Relaxed point defects in PdZn3O4 (P42/mmc)

Each is one defect in a periodic cell, named by the atoms that it adds and removes. Nearby atoms may have rearranged, and its site needn't be the most stable one. Unless it was free, the lattice is the bulk crystal's, which may come from another functional.

O in place of one Pd atom (O65Pd15Zn48, charge -4), loosely relaxed in r2SCAN:
128
Lattice="6.3599 6.3599 0 -6.3599 6.3599 0 0 0 19.0117" pbc="T T T"
Pd -3.182 3.184 0.02
Pd 3.178 3.184 0.02
Pd -3.187 6.359 0.005
Pd 3.188 6.359 0.01
O 0.001 4.984 1.24
O 0.001 7.726 1.24
O -3.214 4.785 1.322
O 3.216 4.784 1.322
O -3.213 7.938 1.319
O 3.214 7.94 1.319
O 0 2.538 1.59
O 0.001 10.164 1.617
O 0 12.713 1.73
Zn -1.401 1.411 2.27
Zn 1.401 1.412 2.27
Zn -1.401 11.31 2.27
Zn 1.402 11.31 2.27
Zn -1.562 4.687 2.392
Zn 1.564 4.688 2.392
Zn -1.561 8.042 2.391
Zn 1.562 8.043 2.392
O -1.567 6.362 3.544
O 1.568 6.363 3.545
O -1.626 3.167 3.629
O 1.627 3.167 3.629
O -1.631 9.553 3.638
O 1.632 9.553 3.639
O -4.669 6.363 3.731
O 4.668 6.363 3.733
Zn 0 0.001 4.662
Zn -3.175 3.18 4.744
Zn 0 3.164 4.658
Zn 3.176 3.181 4.743
Zn 0 6.361 4.685
Zn 0 9.56 4.658
Zn -3.083 6.36 4.756
Zn 3.083 6.362 4.758
O 0.001 1.597 5.911
O 0.001 4.773 5.895
O 0 7.949 5.896
O 0 11.127 5.912
O -3.148 4.768 5.961
O 3.149 4.769 5.961
O -3.151 7.952 5.96
O 3.152 7.953 5.964
Zn -1.587 1.588 7.027
Zn -4.77 4.774 7.023
Zn 4.77 4.775 7.024
Zn -4.77 7.947 7.023
Zn -1.56 4.758 7.06
Zn 1.561 4.762 7.06
Zn -1.561 7.965 7.056
Zn 1.561 7.965 7.061
O -1.577 3.168 8.199
O 1.589 3.168 8.196
O -4.756 6.361 8.181
O -1.576 6.363 8.192
O 1.569 6.363 8.196
O 4.767 6.36 8.182
O -1.591 9.555 8.198
O 1.581 9.556 8.198
Pd -3.178 3.183 9.497
Pd 0.007 3.173 9.501
Pd 3.178 3.185 9.497
Pd -6.355 6.359 9.476
Pd -3.171 6.363 9.488
Pd -0.005 6.361 9.505
Pd 3.174 6.365 9.488
Pd -0.005 9.545 9.501
O -1.583 3.189 10.819
O 1.594 3.189 10.821
O -4.766 6.362 10.799
O -1.591 6.362 10.823
O 1.583 6.361 10.82
O 4.776 6.362 10.798
O -1.596 9.533 10.82
O 1.586 9.533 10.819
Zn -1.573 1.59 11.914
Zn 1.575 1.589 11.917
Zn -1.586 4.774 11.944
Zn 1.586 4.777 11.943
Zn -1.587 7.948 11.946
Zn 1.586 7.947 11.941
Zn -1.573 11.135 11.914
Zn 1.574 11.132 11.914
O 0.001 1.579 13.092
O -3.197 4.781 13.056
O 0.001 4.764 13.1
O 3.198 4.783 13.056
O -3.197 7.94 13.06
O 3.197 7.94 13.055
O 0 7.96 13.101
O 0.001 11.144 13.091
Zn -3.181 3.181 14.215
Zn 3.181 3.182 14.216
Zn -3.257 6.359 14.247
Zn 3.257 6.362 14.245
Zn 0 0.001 14.297
Zn 0 3.17 14.294
Zn 0.001 6.361 14.286
Zn 0.001 9.554 14.293
O -1.647 6.362 15.324
O 1.648 6.363 15.323
O -1.623 3.15 15.357
O 1.624 3.151 15.357
O 4.787 6.36 15.45
O -1.621 9.574 15.361
O 1.622 9.573 15.361
O -4.786 6.36 15.45
Zn -1.659 4.758 16.509
Zn 1.661 4.759 16.51
Zn -1.658 7.964 16.512
Zn 1.659 7.964 16.513
Zn -1.533 1.595 16.67
Zn 1.535 1.595 16.67
Zn -1.525 11.127 16.677
Zn 1.527 11.126 16.677
O 0.001 4.85 17.43
O 0 7.872 17.436
O 0.001 1.838 17.699
O -3.18 4.77 17.688
O 3.182 4.772 17.689
O -3.179 7.953 17.692
O 3.181 7.952 17.692
O 0.001 10.889 17.718
Pd -0.001 6.355 18.822
Pd -0.004 3.434 18.931
Pd 0.001 9.284 18.944

O in place of one Pd atom (O65Pd15Zn48, charge -1, atomic moments summing to 1 μB), loosely relaxed in r2SCAN:
128
Lattice="6.3599 6.3599 0 -6.3599 6.3599 0 0 0 19.0117" pbc="T T T"
Pd -3.168 3.174 0.008
Pd 0.001 3.198 0.006
Pd 3.168 3.174 0.009
Pd -3.174 6.357 0.012
Pd 3.167 6.357 0.011
Pd -0.003 6.25 0.051
Pd 0.001 9.272 0.116
O -3.164 4.765 1.318
O 3.161 4.765 1.318
O -3.162 7.942 1.321
O 3.159 7.942 1.32
O -0.002 1.769 1.355
O -0.002 4.731 1.388
O -0.001 10.748 1.425
O -0.002 7.733 1.451
Zn -1.559 1.564 2.385
Zn 1.555 1.564 2.385
Zn -1.563 11.096 2.392
Zn 1.561 11.096 2.393
Zn -1.603 4.728 2.48
Zn 1.6 4.729 2.48
Zn -1.615 7.929 2.502
Zn 1.612 7.93 2.502
O -1.612 3.141 3.637
O 1.608 3.142 3.637
O -4.771 6.332 3.572
O 4.767 6.331 3.572
O -1.612 6.317 3.652
O 1.608 6.318 3.651
O -1.625 9.511 3.652
O 1.623 9.511 3.651
Zn -0.002 3.152 4.74
Zn -0.001 9.537 4.732
Zn -0.002 12.707 4.719
Zn -3.217 6.331 4.763
Zn -0.002 6.341 4.765
Zn 3.213 6.332 4.762
Zn -3.191 9.516 4.796
Zn 3.188 9.516 4.796
O -0.002 1.56 5.92
O -0.002 4.742 5.931
O 3.185 4.756 5.95
O -3.195 7.912 5.948
O -0.002 7.942 5.923
O 3.191 7.912 5.947
O -0.002 11.128 5.916
O -3.189 4.755 5.951
Zn -1.59 4.762 7.078
Zn 1.587 4.762 7.078
Zn -4.785 7.932 7.085
Zn -1.591 7.936 7.069
Zn 1.587 7.935 7.07
Zn 4.781 7.933 7.085
Zn -1.579 11.121 7.08
Zn 1.576 11.12 7.08
O -1.592 3.168 8.205
O 1.585 3.167 8.205
O -4.777 6.344 8.217
O -1.592 6.35 8.209
O 1.587 6.35 8.209
O 4.771 6.345 8.217
O -1.593 9.525 8.2
O 1.586 9.524 8.201
Pd -0.004 0.012 9.523
Pd -3.185 3.192 9.508
Pd -0.004 3.192 9.51
Pd 3.178 3.192 9.508
Pd -3.182 6.37 9.517
Pd -0.003 6.371 9.512
Pd 3.176 6.37 9.517
Pd -0.004 9.555 9.504
O -1.595 3.214 10.813
O 1.587 3.214 10.813
O -4.772 6.398 10.825
O -1.588 6.391 10.82
O 1.582 6.393 10.82
O 4.765 6.397 10.825
O -1.588 9.582 10.812
O 1.581 9.584 10.811
Zn -1.587 4.797 11.948
Zn 1.578 4.798 11.947
Zn -1.573 7.989 11.935
Zn 1.564 7.991 11.934
Zn -1.598 1.628 11.951
Zn 1.588 1.63 11.952
Zn -4.783 4.807 11.951
Zn 4.773 4.805 11.951
O -0.005 1.637 13.089
O -3.184 4.816 13.079
O -0.004 4.803 13.102
O 3.175 4.814 13.079
O -3.165 8 13.071
O -0.005 7.995 13.112
O 3.156 8.001 13.07
O -0.004 11.171 13.109
Zn -3.204 3.224 14.249
Zn 3.197 3.223 14.25
Zn -3.154 6.412 14.238
Zn 3.143 6.412 14.235
Zn -0.005 0.055 14.275
Zn -0.004 3.208 14.293
Zn -0.005 6.391 14.275
Zn -0.005 9.587 14.295
O -1.626 3.224 15.381
O 1.618 3.219 15.381
O -4.741 6.436 15.363
O -1.595 6.402 15.418
O 1.586 6.398 15.417
O 4.73 6.44 15.36
O -1.604 9.601 15.423
O 1.596 9.596 15.421
Zn -1.579 1.622 16.609
Zn 1.57 1.618 16.613
Zn -1.594 4.787 16.565
Zn 1.587 4.782 16.564
Zn -4.761 4.892 16.585
Zn 4.754 4.899 16.586
Zn -1.574 8.012 16.587
Zn 1.565 8.006 16.586
O -0.005 1.875 17.594
O 0.002 10.428 17.603
O -3.177 4.777 17.709
O -0.003 4.775 17.678
O 3.17 4.776 17.709
O -0.004 7.768 17.714
O -3.168 7.946 17.708
O 3.159 7.946 17.707
O -0.01 11.979 17.715

O in place of one Pd atom (O65Pd15Zn48, charge -3, atomic moments summing to 0.9 μB), loosely relaxed in r2SCAN:
128
Lattice="6.3599 6.3599 0 -6.3599 6.3599 0 0 0 19.0117" pbc="T T T"
Pd 3.176 3.181 0.011
Pd 3.177 9.54 0.012
O -3.204 4.786 1.314
O 3.205 4.786 1.314
O 0.001 4.95 1.26
O 0.001 7.767 1.262
O -3.204 7.938 1.316
O 3.205 7.938 1.316
O 0.001 0 1.649
O 0.001 2.436 1.566
O 0.001 10.277 1.57
Zn -4.921 4.954 2.287
Zn 4.922 4.954 2.287
Zn -4.918 7.772 2.294
Zn 4.92 7.772 2.294
Zn -1.571 4.699 2.404
Zn 1.573 4.7 2.404
Zn -1.571 8.029 2.403
Zn 1.572 8.029 2.403
O -1.621 3.16 3.618
O 1.622 3.16 3.618
O -1.573 6.363 3.557
O 1.574 6.363 3.557
O -1.622 9.565 3.619
O 1.623 9.565 3.62
O -4.685 6.361 3.728
O 4.686 6.361 3.728
Zn 0 0.001 4.701
Zn -3.179 3.181 4.732
Zn 0.001 3.166 4.664
Zn 3.18 3.181 4.732
Zn 0 6.361 4.696
Zn 0.001 9.559 4.663
Zn -3.093 6.361 4.766
Zn 3.094 6.361 4.766
O 0 1.603 5.921
O 0.001 4.77 5.901
O 0.001 7.953 5.899
O 0 11.12 5.921
O -3.154 4.764 5.957
O 3.155 4.764 5.957
O -3.154 7.958 5.957
O 3.155 7.958 5.958
Zn -1.591 1.59 7.034
Zn 1.591 1.59 7.034
Zn -4.768 4.77 7.034
Zn 4.769 4.771 7.034
Zn -1.565 4.76 7.06
Zn 1.566 4.76 7.06
Zn -1.564 7.964 7.059
Zn 1.565 7.963 7.059
O -1.585 3.171 8.205
O 1.586 3.171 8.205
O -4.766 6.361 8.187
O -1.579 6.362 8.197
O 1.581 6.362 8.197
O 4.766 6.361 8.188
O -1.585 9.551 8.206
O 1.586 9.551 8.206
Pd -3.178 3.191 9.5
Pd 0 3.17 9.504
Pd 3.181 3.19 9.5
Pd -3.178 6.372 9.49
Pd 0.001 6.355 9.502
Pd 3.178 6.371 9.49
Pd 0 9.539 9.505
Pd 0.001 12.713 9.481
O -1.59 3.187 10.813
O 1.59 3.188 10.812
O -4.774 6.361 10.793
O -1.591 6.361 10.809
O 1.592 6.361 10.81
O 4.775 6.361 10.792
O -1.59 9.534 10.813
O 1.591 9.534 10.812
Zn -1.574 1.588 11.92
Zn 1.575 1.589 11.92
Zn -1.587 4.776 11.942
Zn 1.588 4.776 11.942
Zn -1.587 7.945 11.942
Zn 1.588 7.945 11.942
Zn -1.574 11.133 11.919
Zn 1.575 11.133 11.919
O 0 1.578 13.087
O -3.195 4.782 13.055
O 0 4.764 13.089
O 3.196 4.782 13.055
O -3.195 7.939 13.055
O 3.196 7.939 13.055
O 0 7.957 13.09
O 0 11.142 13.087
Zn -3.18 3.181 14.216
Zn 3.18 3.181 14.216
Zn -3.244 6.36 14.248
Zn 3.245 6.36 14.248
Zn 0.001 0 14.294
Zn 0 3.171 14.286
Zn 0.001 6.36 14.275
Zn 0 9.55 14.286
O -1.635 6.36 15.332
O 1.636 6.36 15.332
O -1.619 3.158 15.356
O 1.62 3.158 15.356
O -4.782 6.36 15.444
O 4.784 6.36 15.444
O -1.619 9.564 15.356
O 1.62 9.564 15.356
Zn -1.641 4.758 16.515
Zn 1.643 4.758 16.516
Zn -1.641 7.963 16.514
Zn 1.642 7.963 16.515
Zn -1.543 1.596 16.656
Zn 1.544 1.596 16.656
Zn -1.541 11.125 16.658
Zn 1.543 11.125 16.658
O 0.001 4.852 17.483
O 0.001 7.866 17.482
O 0.001 1.848 17.678
O -3.173 4.77 17.688
O 3.175 4.77 17.688
O -3.173 7.955 17.686
O 3.174 7.955 17.686
O 0.001 10.872 17.683
Pd -0.002 3.402 18.941
Pd 0.001 6.36 18.87
Pd -0.004 9.313 18.942
Pd -3.18 6.364 19.009
Pd 3.182 6.364 19.007

Zn in place of one O atom (O63Pd16Zn49, charge +2), loosely relaxed in r2SCAN:
128
Lattice="6.3599 6.3599 0 -6.3599 6.3599 0 0 0 19.0117" pbc="T T T"
Pd 0.001 9.621 0.027
Pd 0.002 3.207 0.054
Pd -0.001 0.213 0.161
O -3.18 4.781 1.285
O 3.18 4.781 1.285
O 0.001 4.861 1.304
O -3.128 7.953 1.271
O 0.001 8.005 1.328
O 3.129 7.952 1.272
O -0.001 11.211 1.404
Zn -1.48 2.127 1.78
Zn 1.481 2.122 1.786
Zn -1.589 4.863 2.424
Zn 1.59 4.864 2.425
Zn -1.582 7.908 2.452
Zn 1.583 7.91 2.453
Zn -1.668 10.968 2.462
Zn 1.667 10.972 2.461
Zn -0.006 0.397 2.588
O -1.572 3.147 3.453
O 1.574 3.148 3.454
O -1.614 6.356 3.639
O 1.614 6.357 3.639
O -1.597 9.456 3.644
O 1.598 9.46 3.644
O -4.887 6.205 3.679
O 4.886 6.197 3.684
Zn -3.115 3.121 4.717
Zn 0.001 3.08 4.663
Zn 3.116 3.121 4.718
Zn -3.236 6.343 4.749
Zn 0 6.292 4.778
Zn 3.235 6.342 4.751
Zn 0 9.448 4.796
Zn 0.002 12.564 5.096
O 0 1.576 5.934
O -3.165 4.717 5.879
O 0 4.655 5.858
O 3.164 4.716 5.88
O -3.215 7.92 5.91
O 0 7.859 5.944
O 3.216 7.92 5.91
O 0.001 10.94 6.068
Zn -1.572 4.718 7.042
Zn 1.571 4.717 7.042
Zn -4.767 7.933 7.113
Zn -1.612 7.889 7.061
Zn 1.612 7.889 7.061
Zn 4.767 7.933 7.113
Zn -1.666 11.036 7.119
Zn 1.667 11.036 7.119
O -1.588 3.16 8.22
O 1.588 3.16 8.22
O -4.768 6.306 8.189
O -1.591 6.295 8.189
O 1.591 6.296 8.188
O 4.768 6.306 8.189
O -1.607 9.45 8.23
O 1.608 9.45 8.23
Pd 0 3.182 9.525
Pd -3.177 6.338 9.502
Pd 0 6.34 9.498
Pd 3.177 6.337 9.502
Pd -3.185 9.515 9.532
Pd 0 9.503 9.52
Pd 3.185 9.515 9.532
Pd 0 12.697 9.5
O -1.583 3.189 10.827
O 1.584 3.189 10.827
O -4.771 6.364 10.802
O -1.588 6.364 10.804
O 1.588 6.364 10.804
O 4.771 6.364 10.802
O -1.588 9.538 10.822
O 1.588 9.538 10.822
Zn -1.589 1.589 11.95
Zn 1.59 1.589 11.95
Zn -4.769 4.775 11.948
Zn 4.769 4.775 11.947
Zn -1.59 4.781 11.957
Zn 1.591 4.781 11.957
Zn -1.591 7.947 11.957
Zn 1.592 7.947 11.957
O 0 1.595 13.099
O -3.182 4.784 13.101
O 0 4.782 13.102
O 3.183 4.784 13.101
O -3.184 7.96 13.102
O 0 7.958 13.099
O 3.184 7.96 13.102
O 0 11.142 13.094
Zn 0.001 0.005 14.255
Zn -3.178 3.192 14.262
Zn 0.001 3.186 14.252
Zn 3.18 3.192 14.262
Zn -3.188 6.371 14.264
Zn 0.001 6.37 14.259
Zn 3.19 6.371 14.264
Zn 0.001 9.55 14.252
O -1.583 3.201 15.425
O 1.585 3.201 15.425
O -4.778 6.383 15.43
O -1.593 6.395 15.412
O 1.595 6.395 15.412
O 4.78 6.383 15.431
O -1.588 9.574 15.416
O 1.589 9.573 15.416
Zn -1.583 1.611 16.563
Zn 1.586 1.61 16.562
Zn -1.58 4.804 16.556
Zn 1.582 4.804 16.556
Zn -1.572 7.98 16.558
Zn 1.575 7.98 16.558
Zn -1.552 11.151 16.583
Zn 1.555 11.151 16.583
O 0.002 1.674 17.749
O -3.18 4.786 17.686
O 3.183 4.786 17.685
O 0.001 4.89 17.681
O -3.177 7.971 17.685
O 0.001 8.049 17.713
O 3.179 7.971 17.685
O 0.002 11.19 17.747
Pd -3.189 6.372 18.978
Pd -0.004 6.446 18.999
Pd 3.179 6.371 18.978
Pd -3.146 9.562 18.971
Pd 3.144 9.563 18.971

Zn in place of one O atom (O63Pd16Zn49, charge -2), loosely relaxed in r2SCAN:
128
Lattice="6.3599 6.3599 0 -6.3599 6.3599 0 0 0 19.0117" pbc="T T T"
Pd -3.153 3.168 0.036
Pd 3.147 3.167 0.036
Pd -0.005 6.347 0.044
Pd -3.222 6.356 0.036
Pd 3.217 6.356 0.036
Pd -0.005 9.469 0.095
Pd -0.001 2.484 0.593
Zn 0.002 0.098 1.038
O -3.185 4.761 1.35
O 0.002 4.771 1.314
O 3.187 4.761 1.349
O -3.235 7.939 1.371
O 0.001 7.903 1.437
O 3.237 7.939 1.371
O 0.002 10.964 1.524
Zn -1.417 1.667 2.428
Zn 1.42 1.667 2.429
Zn -1.543 4.734 2.414
Zn 1.546 4.733 2.414
Zn -1.629 7.898 2.457
Zn 1.632 7.898 2.457
Zn -1.659 11.044 2.548
Zn 1.661 11.043 2.549
O -1.599 6.317 3.642
O 1.602 6.316 3.642
O -4.757 6.359 3.619
O 4.759 6.36 3.618
O -1.61 3.199 3.681
O 1.613 3.2 3.682
O -1.614 9.462 3.693
O 1.617 9.461 3.693
Zn 0.001 12.716 4.742
Zn 0.001 3.179 4.779
Zn 0.001 6.338 4.753
Zn -3.181 6.352 4.769
Zn 3.184 6.352 4.769
Zn -3.193 9.514 4.828
Zn 0.001 9.499 4.78
Zn 3.196 9.513 4.828
O 0.001 1.572 5.943
O 0.001 11.118 5.924
O -3.186 4.768 5.962
O 0.001 4.766 5.96
O 3.189 4.769 5.962
O -3.183 7.916 5.977
O 0.001 7.914 5.958
O 3.185 7.916 5.977
Zn -1.592 4.762 7.09
Zn 1.593 4.762 7.09
Zn -4.781 7.93 7.099
Zn -1.585 7.929 7.1
Zn 1.587 7.929 7.1
Zn 4.783 7.93 7.099
Zn -1.578 11.123 7.085
Zn 1.579 11.123 7.085
O -1.591 3.167 8.212
O 1.592 3.167 8.212
O -4.774 6.341 8.223
O -1.593 6.342 8.225
O 1.594 6.341 8.225
O 4.775 6.341 8.225
O -1.59 9.53 8.207
O 1.592 9.53 8.207
Pd 0.001 0.02 9.527
Pd -3.18 3.185 9.515
Pd 0 3.19 9.514
Pd 3.181 3.184 9.515
Pd -3.183 6.364 9.526
Pd 0.001 6.369 9.521
Pd 3.183 6.364 9.527
Pd 0 9.559 9.507
O -1.587 3.198 10.816
O 1.587 3.198 10.815
O -4.776 6.396 10.829
O -1.587 6.384 10.82
O 1.587 6.385 10.821
O 4.776 6.396 10.828
O -1.583 9.57 10.812
O 1.583 9.57 10.811
Zn -4.791 4.799 11.941
Zn -1.575 4.788 11.939
Zn 1.574 4.788 11.939
Zn 4.79 4.799 11.942
Zn -1.567 7.979 11.934
Zn 1.567 7.979 11.935
Zn -1.58 1.619 11.966
Zn 1.581 1.62 11.965
O -3.183 4.809 13.039
O 3.182 4.808 13.039
O 0 1.633 13.115
O 0 4.809 13.092
O -3.162 7.992 13.054
O 0 7.967 13.099
O 3.162 7.992 13.054
O 0 11.138 13.105
Zn -3.225 3.228 14.212
Zn 3.225 3.228 14.212
Zn -3.128 6.393 14.214
Zn 3.128 6.393 14.214
Zn 0 0.024 14.288
Zn 0 3.229 14.304
Zn 0 6.379 14.304
Zn 0 9.548 14.294
O -1.654 3.289 15.332
O 1.654 3.288 15.333
O -4.711 6.38 15.325
O 4.71 6.38 15.325
O -1.603 6.403 15.407
O 1.603 6.403 15.407
O -1.602 9.537 15.403
O 1.602 9.538 15.403
Zn -1.655 1.679 16.491
Zn 1.654 1.678 16.492
Zn -4.738 4.793 16.564
Zn -1.558 4.787 16.631
Zn 1.559 4.787 16.631
Zn 4.736 4.792 16.563
Zn -1.574 7.961 16.622
Zn 1.573 7.962 16.621
O -0.001 2.138 17.387
O -0.001 10.791 17.623
O -3.18 4.761 17.729
O 3.18 4.76 17.729
O 0 4.97 17.656
O 0 7.945 17.737
O -3.188 7.954 17.722
O 3.188 7.954 17.721
Pd -0.004 0.125 17.77

Zn in place of one O atom (O63Pd16Zn49, charge -1, atomic moments summing to 0.9 μB), loosely relaxed in r2SCAN:
128
Lattice="6.3599 6.3599 0 -6.3599 6.3599 0 0 0 19.0117" pbc="T T T"
Pd -3.155 3.171 0.035
Pd 3.155 3.171 0.035
Pd -0.003 6.31 0.042
Pd -3.221 6.356 0.036
Pd 3.217 6.356 0.035
Pd 0 9.453 0.1
Pd 0.001 2.496 0.525
Zn 0.002 0.083 1.098
O 0.001 4.688 1.307
O -3.183 4.762 1.344
O 3.184 4.761 1.344
O -3.235 7.944 1.361
O 0.001 7.886 1.424
O 3.237 7.944 1.361
O 0.001 10.946 1.53
Zn -1.431 1.678 2.415
Zn 1.433 1.679 2.416
Zn -1.548 4.751 2.42
Zn 1.55 4.751 2.42
Zn -1.628 7.902 2.454
Zn 1.63 7.902 2.454
Zn -1.67 11.032 2.553
Zn 1.672 11.031 2.554
O -1.598 6.32 3.632
O 1.599 6.32 3.632
O -4.769 6.369 3.587
O 4.77 6.369 3.587
O -1.602 3.195 3.658
O 1.604 3.196 3.659
O -1.618 9.457 3.688
O 1.62 9.456 3.688
Zn 0 12.718 4.745
Zn 0.001 3.181 4.782
Zn 0.001 6.345 4.76
Zn -3.189 6.356 4.758
Zn 3.19 6.356 4.758
Zn -3.203 9.511 4.823
Zn 0.001 9.5 4.781
Zn 3.206 9.511 4.824
O 0.001 1.574 5.932
O -3.186 4.771 5.941
O 0 4.767 5.95
O 3.187 4.771 5.942
O 0.001 11.122 5.911
O -3.189 7.915 5.964
O 0.001 7.918 5.954
O 3.191 7.914 5.964
Zn -1.576 1.577 7.103
Zn 1.578 1.577 7.103
Zn -1.594 4.768 7.089
Zn 1.594 4.768 7.089
Zn -1.591 7.934 7.098
Zn 1.592 7.934 7.098
Zn -1.581 11.125 7.081
Zn 1.582 11.125 7.081
O -1.59 3.175 8.21
O 1.591 3.175 8.21
O -4.774 6.344 8.215
O -1.594 6.347 8.221
O 1.595 6.347 8.221
O 4.774 6.343 8.216
O -1.592 9.534 8.204
O 1.592 9.534 8.203
Pd 0 0.01 9.52
Pd -3.18 3.196 9.516
Pd 0 3.188 9.516
Pd 3.18 3.195 9.516
Pd -3.183 6.375 9.523
Pd 0 6.361 9.52
Pd 3.184 6.374 9.523
Pd 0 9.546 9.507
O -1.588 3.201 10.821
O 1.588 3.201 10.821
O -4.778 6.398 10.826
O -1.589 6.383 10.821
O 1.59 6.383 10.821
O 4.778 6.398 10.826
O -1.584 9.563 10.815
O 1.584 9.563 10.815
Zn -4.793 4.798 11.93
Zn -1.584 4.791 11.944
Zn 1.583 4.792 11.944
Zn 4.792 4.798 11.93
Zn -1.576 7.971 11.94
Zn 1.576 7.971 11.94
Zn -1.58 1.62 11.962
Zn 1.58 1.62 11.962
O 0 1.627 13.127
O -3.196 4.814 13.054
O 0 4.814 13.094
O 3.195 4.814 13.055
O -3.172 7.98 13.075
O 0 7.967 13.104
O 3.172 7.98 13.075
O 0 11.139 13.111
Zn -3.228 3.227 14.209
Zn -3.156 6.386 14.237
Zn 3.155 6.387 14.237
Zn -3.132 9.587 14.209
Zn 0 0.018 14.276
Zn 0 3.236 14.291
Zn 0 6.381 14.3
Zn 0 9.545 14.286
O -1.653 3.296 15.332
O 1.653 3.296 15.332
O -4.743 6.369 15.387
O -1.609 6.403 15.412
O 1.609 6.403 15.412
O 4.743 6.369 15.387
O -1.598 9.528 15.415
O 1.598 9.528 15.415
Zn -1.678 1.702 16.477
Zn 1.678 1.702 16.478
Zn -4.738 4.757 16.581
Zn -1.559 4.797 16.624
Zn 1.559 4.797 16.623
Zn 4.736 4.756 16.581
Zn -1.573 7.953 16.624
Zn 1.572 7.953 16.625
O 0 2.149 17.371
O -3.177 4.763 17.734
O 3.176 4.763 17.733
O 0 4.936 17.663
O -3.19 7.955 17.726
O 3.189 7.956 17.726
O -0.001 10.849 17.67
Pd -0.002 0.186 17.817
O 0 7.927 17.755

Pd in place of one O atom (O63Pd17Zn48, charge -2), loosely relaxed in r2SCAN:
128
Lattice="6.3599 6.3599 0 -6.3599 6.3599 0 0 0 19.0117" pbc="T T T"
O -3.177 4.752 1.298
O 0.001 4.832 1.262
O 3.181 4.763 1.295
O -3.06 7.937 1.299
O 0.02 7.937 1.285
O 3.092 7.939 1.293
O 0.002 11.044 1.262
Pd 0.139 1.575 1.535
Zn -1.567 4.763 2.398
Zn 1.572 4.763 2.395
Zn -1.568 11.132 2.395
Zn 1.572 11.128 2.395
Zn -1.485 7.947 2.468
Zn 1.534 7.946 2.47
Zn 4.424 7.951 2.673
Zn -4.239 7.949 2.812
O -1.581 6.345 3.604
O 1.582 6.345 3.601
O -1.583 9.548 3.603
O 1.583 9.545 3.602
O -1.643 3.247 3.664
O 1.65 3.26 3.679
O -4.709 6.273 3.677
O 4.716 6.287 3.66
Zn -0.002 3.18 4.748
Zn -0.002 12.715 4.745
Zn -3.105 6.306 4.842
Zn 0.004 6.345 4.775
Zn 3.122 6.322 4.814
Zn 0.002 9.549 4.774
Zn -3.105 9.591 4.843
Zn 3.121 9.573 4.818
O -0.002 1.586 5.907
O -0.001 4.761 5.942
O -3.166 7.948 5.934
O -0.001 7.948 5.929
O 3.165 7.947 5.931
O -0.002 11.134 5.94
O -3.179 4.756 6.009
O 3.182 4.782 6.009
Zn 1.587 1.588 7.059
Zn -1.567 4.755 7.118
Zn 1.57 4.76 7.113
Zn -1.58 7.948 7.094
Zn 1.583 7.948 7.091
Zn 4.77 7.948 7.057
Zn -1.566 11.142 7.117
Zn 1.568 11.137 7.113
O -1.591 3.155 8.213
O 1.584 3.159 8.211
O -4.778 6.378 8.212
O -1.589 6.36 8.215
O 1.581 6.363 8.216
O 4.768 6.382 8.214
O -1.588 9.536 8.215
O 1.582 9.534 8.215
Pd -0.002 3.168 9.519
Pd -3.182 6.354 9.521
Pd -0.002 6.351 9.526
Pd 3.177 6.351 9.523
Pd 6.356 6.361 9.52
Pd -3.181 9.525 9.521
Pd -0.002 9.524 9.527
Pd 3.179 9.525 9.522
O -1.586 3.168 10.837
O 1.586 3.167 10.834
O -4.775 6.336 10.833
O -1.59 6.341 10.839
O 1.589 6.34 10.84
O 4.772 6.34 10.837
O -1.59 9.526 10.84
O 1.59 9.525 10.839
Zn 1.572 1.572 11.93
Zn -1.586 4.756 11.948
Zn 1.581 4.753 11.947
Zn -1.594 7.934 11.943
Zn 1.586 7.933 11.943
Zn 4.78 7.935 11.934
Zn -1.587 11.114 11.949
Zn 1.58 11.113 11.948
O -0.002 1.576 13.105
O -3.183 4.756 13.086
O -0.001 4.752 13.11
O 3.177 4.753 13.089
O -3.196 7.932 13.073
O -0.003 7.936 13.092
O 3.189 7.936 13.075
O -0.002 11.12 13.111
Zn 3.152 3.156 14.231
Zn -3.204 6.35 14.233
Zn 3.189 6.352 14.231
Zn 3.191 9.522 14.229
Zn -0.004 3.163 14.271
Zn -0.006 6.352 14.261
Zn -0.009 9.521 14.261
Zn -0.004 12.711 14.273
O -1.602 3.163 15.403
O 1.589 3.162 15.41
O 4.757 6.344 15.405
O -4.769 6.35 15.411
O -1.62 6.361 15.366
O 1.607 6.363 15.367
O -1.623 9.501 15.365
O 1.606 9.51 15.364
Zn 4.723 4.731 16.539
Zn -1.631 4.77 16.54
Zn 1.594 4.773 16.545
Zn 1.593 7.938 16.548
Zn 1.597 11.098 16.544
Zn -4.773 7.937 16.595
Zn -1.61 7.931 16.553
Zn 4.755 7.935 16.581
O -0.021 4.951 17.549
O -0.022 10.922 17.546
O -0.007 7.938 17.632
O -0.014 1.577 17.665
O -3.196 4.754 17.681
O 3.161 4.76 17.683
O -3.177 7.935 17.699
O 3.162 7.938 17.688
Pd -0.014 3.261 18.867
Pd -0.011 12.61 18.862
Pd -3.183 6.342 19.007
Pd 3.18 6.347 19.001
Pd -0.002 6.387 18.958
Pd -3.172 9.532 19.006
Pd 0.002 9.488 18.96
Pd 3.169 9.528 19
